Relaxed point defects in Ga2O3 (R-3c)

Each is one defect in a periodic cell, named by the atoms that it adds and removes. Nearby atoms may have rearranged, and its site needn't be the most stable one. Unless it was free, the lattice is the bulk crystal's, which may come from another functional.

F in place of one O atom (FGa32O47, charge +1), loosely relaxed in r2SCAN:
80
Lattice="-4.9846 -8.6336 0 -9.9693 0 0 -4.9846 -2.8779 -8.9609" pbc="T T T"
Ga -14.938 -8.619 -8.673
Ga -9.969 -8.636 -8.664
Ga -12.46 -4.31 -8.658
Ga -7.501 -4.325 -8.69
O -16.69 -8.719 -7.881
O -6.773 -2.747 -7.858
O -13.982 -10.063 -7.842
O -8.98 -10.088 -7.812
O -11.699 -8.77 -7.832
O -9.214 -7.065 -7.845
O -14.193 -7.047 -7.834
O -11.484 -5.754 -7.84
O -6.488 -5.726 -7.836
O -14.185 -4.408 -7.805
O -9.221 -4.449 -7.842
O -11.705 -2.73 -7.833
Ga -5.071 -2.867 -7.09
Ga -12.455 -7.196 -7.017
Ga -7.476 -7.156 -7.021
Ga -9.958 -2.881 -7.02
Ga -17.37 -9.973 -6.528
Ga -12.469 -10.067 -6.425
Ga -9.973 -5.762 -6.432
Ga -14.939 -5.747 -6.417
O -15.715 -10.202 -5.609
O -10.684 -10.247 -5.612
O -13.216 -8.507 -5.597
O -8.221 -8.519 -5.615
O -15.931 -7.187 -5.607
O -10.945 -7.206 -5.597
O -13.205 -5.878 -5.59
O -8.231 -5.89 -5.608
O -10.733 -4.197 -5.595
O -5.7 -4.151 -5.59
F -13.324 -2.883 -5.605
O -8.455 -2.88 -5.601
Ga -14.957 -8.631 -4.774
Ga -9.954 -8.648 -4.79
Ga -7.483 -4.328 -4.782
Ga -12.386 -4.423 -4.675
Ga -12.457 -7.235 -4.18
Ga -7.47 -7.196 -4.184
Ga -9.959 -2.881 -4.181
Ga -5.074 -2.891 -4.106
O -11.471 -8.666 -3.369
O -6.499 -8.639 -3.366
O -14.195 -7.323 -3.36
O -9.207 -7.345 -3.371
O -6.715 -5.619 -3.371
O -8.997 -4.332 -3.365
O -3.995 -4.302 -3.391
O -11.706 -3.027 -3.369
O -9.224 -1.306 -3.362
O -4.215 -1.347 -3.399
O -11.706 -5.671 -3.319
O -6.775 -3.008 -3.344
Ga -9.952 -5.776 -2.53
Ga -4.983 -5.757 -2.537
Ga -7.501 -1.43 -2.515
Ga -2.488 -1.448 -2.543
Ga -14.968 -8.631 -1.95
Ga -9.971 -8.645 -1.954
Ga -12.452 -4.32 -1.903
Ga -7.49 -4.316 -1.939
O -13.227 -8.763 -1.118
O -8.238 -8.774 -1.14
O -10.717 -7.075 -1.124
O -5.743 -7.069 -1.11
O -13.453 -5.759 -1.12
O -8.455 -5.758 -1.12
O -10.714 -4.445 -1.12
O -5.742 -4.448 -1.134
O -3.258 -2.756 -1.125
O -8.24 -2.744 -1.104
O -10.952 -1.442 -1.121
O -5.969 -1.441 -1.122
Ga -12.454 -7.197 -0.336
Ga -7.488 -7.2 -0.307
Ga -9.972 -2.872 -0.289
Ga -4.999 -2.883 -0.294

F in place of one O atom (FGa32O47, charge -1), loosely relaxed in r2SCAN:
80
Lattice="-4.9846 -8.6336 0 -9.9693 0 0 -4.9846 -2.8779 -8.9609" pbc="T T T"
Ga -14.932 -8.611 -8.697
Ga -12.459 -4.298 -8.682
Ga -7.503 -4.324 -8.683
Ga -9.953 -8.632 -8.632
O -11.606 -2.705 -7.998
O -16.662 -8.69 -7.856
O -6.499 -5.753 -7.878
O -14.213 -4.44 -7.901
O -6.758 -2.745 -7.871
O -8.992 -10.078 -7.849
O -13.978 -10.05 -7.848
O -11.71 -8.755 -7.846
O -14.189 -7.051 -7.845
O -9.23 -7.046 -7.817
O -11.497 -5.725 -7.824
O -9.223 -4.444 -7.827
Ga -5.052 -2.872 -7.051
Ga -12.454 -7.184 -7.011
Ga -7.488 -7.128 -7.017
Ga -9.962 -2.871 -7.021
Ga -17.368 -9.917 -6.559
Ga -12.466 -10.053 -6.429
Ga -14.947 -5.776 -6.446
Ga -9.992 -5.73 -6.389
F -13.145 -2.973 -6.154
O -10.712 -10.201 -5.671
O -5.761 -4.222 -5.703
O -15.722 -10.196 -5.629
O -13.228 -8.5 -5.61
O -8.241 -8.509 -5.613
O -15.942 -7.198 -5.601
O -10.953 -7.197 -5.599
O -13.23 -5.893 -5.583
O -8.231 -5.876 -5.606
O -10.758 -4.172 -5.581
O -8.46 -2.869 -5.609
Ga -9.979 -8.675 -4.782
Ga -14.954 -8.643 -4.778
Ga -7.442 -4.295 -4.796
Ga -12.563 -4.285 -4.677
Ga -12.464 -7.183 -4.185
Ga -7.486 -7.191 -4.192
Ga -9.989 -2.911 -4.196
Ga -4.856 -2.978 -4.089
O -11.494 -8.647 -3.386
O -6.496 -8.635 -3.374
O -9.213 -7.306 -3.388
O -6.728 -5.638 -3.357
O -8.975 -4.322 -3.375
O -6.681 -3.035 -3.378
O -9.216 -1.338 -3.38
O -14.195 -7.369 -3.349
O -11.706 -5.633 -3.344
O -11.691 -3.001 -3.311
O -4.229 -1.244 -3.32
O -4.027 -4.464 -3.102
Ga -9.965 -5.754 -2.565
Ga -7.463 -1.472 -2.569
Ga -5.04 -5.863 -2.465
Ga -2.491 -1.432 -2.533
Ga -14.944 -8.676 -1.963
Ga -7.468 -4.33 -1.954
Ga -9.965 -8.641 -1.947
Ga -12.484 -4.356 -1.873
O -10.706 -7.053 -1.164
O -13.214 -8.794 -1.15
O -8.233 -8.76 -1.107
O -5.747 -7.111 -1.119
O -8.453 -5.76 -1.125
O -10.712 -4.448 -1.121
O -8.233 -2.765 -1.147
O -3.265 -2.749 -1.09
O -5.969 -1.466 -1.144
O -10.961 -1.439 -1.132
O -13.421 -5.804 -1.018
O -5.778 -4.474 -1.046
Ga -12.43 -7.241 -0.352
Ga -7.485 -7.195 -0.289
Ga -9.962 -2.862 -0.312
Ga -5.009 -2.891 -0.275

F in place of one O atom (FGa32O47, charge +1), relaxed in HSE06:
80
Lattice="-4.9846 -8.6336 0 -9.9693 0 0 -4.9846 -2.8779 -8.9609" pbc="T T T"
Ga -14.937 -8.619 -8.665
Ga -9.969 -8.635 -8.659
Ga -7.501 -4.326 -8.683
Ga -12.46 -4.311 -8.648
O -16.692 -8.717 -7.883
O -6.771 -2.745 -7.86
O -13.98 -10.064 -7.843
O -8.98 -10.087 -7.816
O -11.7 -8.769 -7.832
O -9.213 -7.064 -7.844
O -14.193 -7.045 -7.833
O -11.484 -5.755 -7.839
O -6.485 -5.725 -7.836
O -14.187 -4.406 -7.803
O -9.222 -4.447 -7.842
O -11.704 -2.726 -7.839
Ga -5.07 -2.863 -7.094
Ga -12.455 -7.196 -7.019
Ga -7.473 -7.151 -7.025
Ga -9.961 -2.88 -7.024
Ga -17.367 -9.969 -6.528
Ga -12.47 -10.066 -6.419
Ga -9.974 -5.762 -6.425
Ga -14.935 -5.745 -6.407
O -15.713 -10.199 -5.612
O -10.685 -10.247 -5.61
O -13.217 -8.51 -5.597
O -8.22 -8.518 -5.617
O -15.929 -7.187 -5.605
O -10.945 -7.208 -5.596
O -13.202 -5.881 -5.587
O -8.231 -5.89 -5.608
O -10.731 -4.199 -5.592
O -5.703 -4.151 -5.592
F -13.314 -2.879 -5.605
O -8.455 -2.88 -5.602
Ga -14.958 -8.633 -4.778
Ga -9.95 -8.649 -4.795
Ga -7.486 -4.328 -4.788
Ga -12.385 -4.423 -4.678
Ga -12.458 -7.244 -4.177
Ga -7.469 -7.197 -4.183
Ga -9.959 -2.878 -4.18
Ga -5.07 -2.896 -4.106
O -11.471 -8.669 -3.368
O -6.499 -8.638 -3.365
O -14.196 -7.325 -3.358
O -9.206 -7.342 -3.37
O -6.718 -5.619 -3.372
O -8.995 -4.329 -3.362
O -3.996 -4.307 -3.391
O -11.701 -3.029 -3.367
O -9.222 -1.308 -3.361
O -4.221 -1.35 -3.398
O -11.71 -5.671 -3.323
O -6.77 -3.01 -3.343
Ga -2.491 -1.451 -2.556
Ga -9.955 -5.773 -2.539
Ga -4.986 -5.758 -2.544
Ga -7.502 -1.434 -2.517
Ga -14.968 -8.634 -1.945
Ga -9.972 -8.644 -1.95
Ga -12.454 -4.315 -1.897
Ga -7.488 -4.314 -1.931
O -13.227 -8.767 -1.119
O -8.239 -8.777 -1.141
O -10.718 -7.072 -1.127
O -5.743 -7.071 -1.11
O -13.451 -5.757 -1.121
O -8.458 -5.758 -1.122
O -10.717 -4.447 -1.116
O -5.741 -4.45 -1.133
O -3.26 -2.754 -1.123
O -8.243 -2.745 -1.101
O -10.956 -1.442 -1.122
O -5.969 -1.44 -1.121
Ga -12.455 -7.2 -0.347
Ga -7.489 -7.2 -0.312
Ga -9.973 -2.872 -0.293
Ga -5.001 -2.883 -0.297

F in place of one O atom (FGa32O47, atomic moments summing to 0.8 μB), loosely relaxed in HSE06:
80
Lattice="-4.9846 -8.6336 0 -9.9693 0 0 -4.9846 -2.8779 -8.9609" pbc="T T T"
Ga -14.937 -8.619 -8.668
Ga -9.969 -8.635 -8.66
Ga -12.459 -4.31 -8.651
Ga -7.5 -4.325 -8.684
O -16.687 -8.716 -7.883
O -6.773 -2.747 -7.859
O -13.983 -10.064 -7.843
O -8.982 -10.087 -7.818
O -11.699 -8.769 -7.833
O -9.213 -7.064 -7.845
O -14.193 -7.048 -7.834
O -11.485 -5.756 -7.841
O -6.488 -5.727 -7.839
O -14.184 -4.408 -7.807
O -9.219 -4.448 -7.843
O -11.703 -2.728 -7.835
Ga -5.071 -2.865 -7.096
Ga -12.455 -7.197 -7.021
Ga -7.473 -7.154 -7.027
Ga -9.958 -2.881 -7.024
Ga -17.369 -9.966 -6.528
Ga -12.469 -10.067 -6.419
Ga -9.973 -5.762 -6.427
Ga -14.938 -5.746 -6.41
O -15.714 -10.199 -5.612
O -10.686 -10.246 -5.611
O -13.218 -8.508 -5.596
O -8.222 -8.516 -5.616
O -15.929 -7.187 -5.605
O -10.943 -7.206 -5.596
O -13.204 -5.883 -5.59
O -8.231 -5.89 -5.609
O -10.733 -4.199 -5.594
O -5.704 -4.153 -5.592
F -13.317 -2.88 -5.604
O -8.455 -2.88 -5.6
Ga -14.957 -8.631 -4.778
Ga -9.953 -8.648 -4.794
Ga -7.485 -4.328 -4.786
Ga -12.385 -4.428 -4.678
Ga -12.457 -7.239 -4.176
Ga -7.47 -7.195 -4.181
Ga -9.959 -2.879 -4.179
Ga -5.075 -2.894 -4.104
O -11.474 -8.667 -3.367
O -6.501 -8.639 -3.367
O -14.195 -7.324 -3.358
O -9.205 -7.342 -3.369
O -6.717 -5.62 -3.369
O -9 -4.331 -3.364
O -3.997 -4.305 -3.391
O -11.702 -3.027 -3.368
O -9.223 -1.307 -3.36
O -4.218 -1.348 -3.396
O -11.705 -5.673 -3.319
O -6.773 -3.008 -3.341
Ga -2.49 -1.449 -2.551
Ga -9.953 -5.774 -2.536
Ga -4.984 -5.758 -2.543
Ga -7.5 -1.433 -2.518
Ga -14.968 -8.632 -1.944
Ga -9.972 -8.643 -1.949
Ga -12.454 -4.319 -1.9
Ga -7.49 -4.317 -1.933
O -13.227 -8.764 -1.12
O -8.239 -8.774 -1.14
O -10.718 -7.074 -1.124
O -5.746 -7.072 -1.111
O -13.451 -5.758 -1.12
O -8.454 -5.758 -1.119
O -10.715 -4.445 -1.12
O -5.743 -4.448 -1.133
O -3.259 -2.756 -1.124
O -8.241 -2.746 -1.103
O -10.951 -1.442 -1.121
O -5.967 -1.44 -1.12
Ga -12.455 -7.198 -0.343
Ga -7.488 -7.2 -0.31
Ga -9.971 -2.873 -0.294
Ga -4.999 -2.884 -0.299

F in place of one O atom (FGa32O47, charge -1), relaxed in HSE06:
80
Lattice="-4.9846 -8.6336 0 -9.9693 0 0 -4.9846 -2.8779 -8.9609" pbc="T T T"
Ga -14.935 -8.616 -8.688
Ga -12.459 -4.304 -8.674
Ga -7.5 -4.317 -8.673
Ga -9.957 -8.629 -8.622
O -11.605 -2.707 -7.995
O -8.998 -10.074 -7.853
O -16.665 -8.682 -7.86
O -6.503 -5.756 -7.886
O -14.211 -4.435 -7.892
O -6.757 -2.744 -7.872
O -13.981 -10.052 -7.845
O -11.714 -8.753 -7.85
O -14.188 -7.056 -7.849
O -9.227 -7.048 -7.818
O -11.496 -5.732 -7.828
O -9.221 -4.441 -7.827
Ga -12.456 -7.188 -7.018
Ga -7.489 -7.121 -7.024
Ga -9.964 -2.872 -7.027
Ga -5.054 -2.868 -7.046
Ga -17.357 -9.906 -6.563
Ga -12.469 -10.058 -6.421
Ga -14.945 -5.77 -6.442
Ga -9.997 -5.731 -6.387
F -13.135 -2.927 -6.155
O -10.723 -10.186 -5.679
O -5.794 -4.234 -5.722
O -15.714 -10.182 -5.635
O -13.229 -8.505 -5.609
O -8.238 -8.503 -5.614
O -15.94 -7.197 -5.606
O -10.948 -7.204 -5.603
O -13.231 -5.902 -5.59
O -8.241 -5.872 -5.606
O -10.76 -4.172 -5.582
O -8.459 -2.87 -5.607
Ga -9.978 -8.678 -4.784
Ga -14.952 -8.636 -4.784
Ga -7.451 -4.3 -4.795
Ga -12.575 -4.279 -4.676
Ga -12.463 -7.191 -4.185
Ga -7.489 -7.199 -4.19
Ga -9.987 -2.906 -4.19
Ga -4.831 -2.997 -4.089
O -11.497 -8.645 -3.384
O -6.498 -8.641 -3.379
O -14.196 -7.373 -3.353
O -9.212 -7.302 -3.386
O -6.73 -5.651 -3.356
O -11.701 -5.643 -3.353
O -8.979 -4.321 -3.373
O -6.681 -3.038 -3.373
O -9.209 -1.342 -3.385
O -11.676 -3.001 -3.302
O -4.228 -1.231 -3.309
O -4.025 -4.489 -3.07
Ga -9.967 -5.755 -2.572
Ga -7.458 -1.471 -2.574
Ga -5.042 -5.87 -2.466
Ga -2.494 -1.44 -2.544
Ga -14.947 -8.681 -1.963
Ga -9.96 -8.636 -1.942
Ga -12.484 -4.362 -1.859
Ga -7.469 -4.324 -1.949
O -13.215 -8.792 -1.156
O -10.71 -7.057 -1.16
O -8.23 -8.751 -1.105
O -5.743 -7.115 -1.118
O -8.452 -5.758 -1.127
O -10.714 -4.449 -1.121
O -8.233 -2.762 -1.142
O -3.258 -2.748 -1.085
O -5.965 -1.462 -1.141
O -10.953 -1.44 -1.133
O -13.416 -5.806 -1.006
O -5.785 -4.47 -1.044
Ga -12.439 -7.243 -0.358
Ga -7.481 -7.191 -0.296
Ga -9.965 -2.866 -0.319
Ga -5.003 -2.888 -0.289
